Relaxed surfaces of BFe2Ag3 (P-3m1)

Miller indices refer to the conventional cell with roughly a = 2.8 Å, c = 11.6 Å. A slab's termination, or an adsorbate's site, needn't be the most stable one. Unless it was free, the lattice is the bulk crystal's, which may come from another functional.

A (0001) slab (3 Ag, 1 B and 2 Fe atoms, net moment 4.4 μB), relaxed in r2SCAN with the first 2 atoms held:
6
Lattice="2.9038 0 0 -1.4519 2.5148 0 0 0 23.3452" pbc="T T F"
Fe 1.452 0.838 11.794
B 0 0 12.858
Ag 0 0 7.241
Ag 0 1.677 9.582
Fe 0 1.677 13.922
Ag 1.452 0.838 16.124
